Relaxed structures: Pm-3m BaNbO3(100) on Fm-3m MgO(100)

1 cell of BaNbO3(100) on 2 of MgO(100), with [001] along [001]; the film is strained by +2.4% and +2.4% in the plane and −1.1% along its normal. The learned potential PET-MAD placed the film on the substrate, for up to three pairs of terminations. DFT then relaxed up to 6 Å on each side of the interface, with the rest of the substrate held and the rest of the film rigid, and the same atoms of each slab alone.

The interface (3 Ba, 18 Mg, 3 Nb and 27 O atoms), relaxed in r2SCAN+rVV10:
51
Lattice="2.9591 2.9591 0 -2.9591 2.9591 0 0 0 43.2" pbc="T T F"
O 1.477 1.479 7.075
Mg -0.003 2.959 7.091
Mg 2.956 2.959 7.091
O 1.477 4.438 7.075
Mg 1.477 1.479 9.18
O -0.003 2.958 9.198
O 2.956 2.959 9.198
Mg 1.477 4.439 9.18
O 1.478 1.479 11.291
Mg -0.002 2.959 11.274
Mg 2.957 2.959 11.274
O 1.478 4.438 11.291
O 0 0 13.374
Mg -1.48 1.48 13.374
Mg 1.48 1.48 13.374
O 0 2.959 13.374
Mg 0 0 15.466
O -1.48 1.48 15.466
O 1.48 1.48 15.466
Mg 0 2.959 15.466
O 0 0 17.559
Mg -1.48 1.48 17.559
Mg 1.48 1.48 17.559
O 0 2.959 17.559
Mg 0 0 19.659
O -1.48 1.48 19.66
O 1.479 1.48 19.656
Mg 0 2.959 19.659
Mg 1.479 4.438 21.739
Mg 1.479 1.479 21.769
O -0.001 2.959 21.764
O 2.958 2.959 21.764
O 1.479 1.479 23.774
Mg -0.001 2.959 23.895
Mg 2.958 2.959 23.895
O 1.478 4.438 23.983
O -0.001 2.959 26.064
O 2.958 2.959 26.064
Nb 1.478 4.438 26.13
Ba 1.478 1.479 27.999
O 1.478 4.438 28.075
O -0.002 2.958 30.098
O 2.957 2.958 30.098
Nb 1.478 4.438 30.093
Ba 1.478 1.479 32.084
O 1.478 4.438 32.132
O 0 0.003 34.155
Nb -1.48 1.482 34.164
O -0.002 2.959 34.154
Ba 1.485 1.485 35.991
O 1.471 4.433 36.134

The strained slab of Pm-3m BaNbO3(100) alone (3 Ba, 3 Nb and 9 O atoms), relaxed in r2SCAN+rVV10:
15
Lattice="2.9591 2.9591 0 -2.9591 2.9591 0 0 0 23.04" pbc="T T F"
O -2.95 2.955 6.512
O 0.002 2.953 6.512
Nb -1.471 1.485 6.572
Ba -1.472 4.439 8.416
O -1.474 1.476 8.478
Nb -1.472 1.477 10.495
O -2.952 2.957 10.507
O 0.007 2.957 10.507
O -1.472 1.477 12.533
Ba -1.472 4.436 12.485
Nb -1.471 1.479 14.565
O -2.95 2.959 14.556
O 0.007 2.957 14.555
Ba -1.465 4.441 16.392
O 1.48 4.431 16.535

The interface (3 Ba, 18 Mg, 3 Nb and 27 O atoms), relaxed in r2SCAN+rVV10:
51
Lattice="2.9591 2.9591 0 -2.9591 2.9591 0 0 0 43.2" pbc="T T F"
O 1.477 1.479 6.915
Mg -0.003 2.959 6.931
Mg 2.956 2.959 6.931
O 1.477 4.438 6.915
Mg 1.477 1.479 9.019
O -0.003 2.958 9.037
O 2.956 2.959 9.037
Mg 1.477 4.439 9.019
O 1.478 1.479 11.131
Mg -0.002 2.959 11.113
Mg 2.957 2.959 11.113
O 1.478 4.438 11.131
O 0 0 13.213
Mg -1.48 1.48 13.213
Mg 1.48 1.48 13.213
O 0 2.959 13.213
Mg 0 0 15.306
O -1.48 1.48 15.306
O 1.48 1.48 15.306
Mg 0 2.959 15.306
O 0 0 17.398
Mg -1.48 1.48 17.398
Mg 1.48 1.48 17.398
O 0 2.959 17.398
Mg 0 0 19.483
O -1.479 1.479 19.501
Mg 0.001 2.959 19.51
O -1.479 4.438 19.501
Mg -1.479 1.48 21.611
O -2.958 2.959 21.575
O 0.001 2.958 21.608
Mg -1.478 4.438 21.611
Mg 0 0.001 23.516
O -1.479 1.48 23.806
O -1.477 4.437 23.806
Mg 0.003 2.957 24.086
O 0.01 2.951 26.254
Ba -2.938 2.94 26.446
Nb 0.017 2.944 28.245
O -1.463 1.465 28.251
O -1.464 4.425 28.251
O 0.016 2.946 30.234
Ba -2.943 2.946 30.36
O -1.464 1.465 32.287
Nb 0.016 2.946 32.287
O -1.464 4.426 32.286
O 0.015 2.945 34.318
Ba 0.01 5.905 34.392
Nb 0.006 2.945 36.228
O -1.464 1.47 36.286
O -1.466 4.427 36.283

The strained slab of Pm-3m BaNbO3(100) alone (3 Ba, 3 Nb and 9 O atoms), relaxed in r2SCAN+rVV10:
15
Lattice="2.9591 2.9591 0 -2.9591 2.9591 0 0 0 23.04" pbc="T T F"
O 0.022 2.945 6.525
Ba -2.932 2.948 6.644
O -1.455 1.466 8.479
Nb 0.025 2.946 8.479
O -1.455 4.426 8.479
O 0.024 2.946 10.481
Ba -2.935 2.947 10.601
O -1.456 1.466 12.535
Nb 0.024 2.947 12.535
O -1.456 4.427 12.534
Ba -2.942 2.946 14.64
O 0.023 2.945 14.566
O -1.456 1.471 16.534
Nb 0.014 2.946 16.476
O -1.458 4.427 16.531
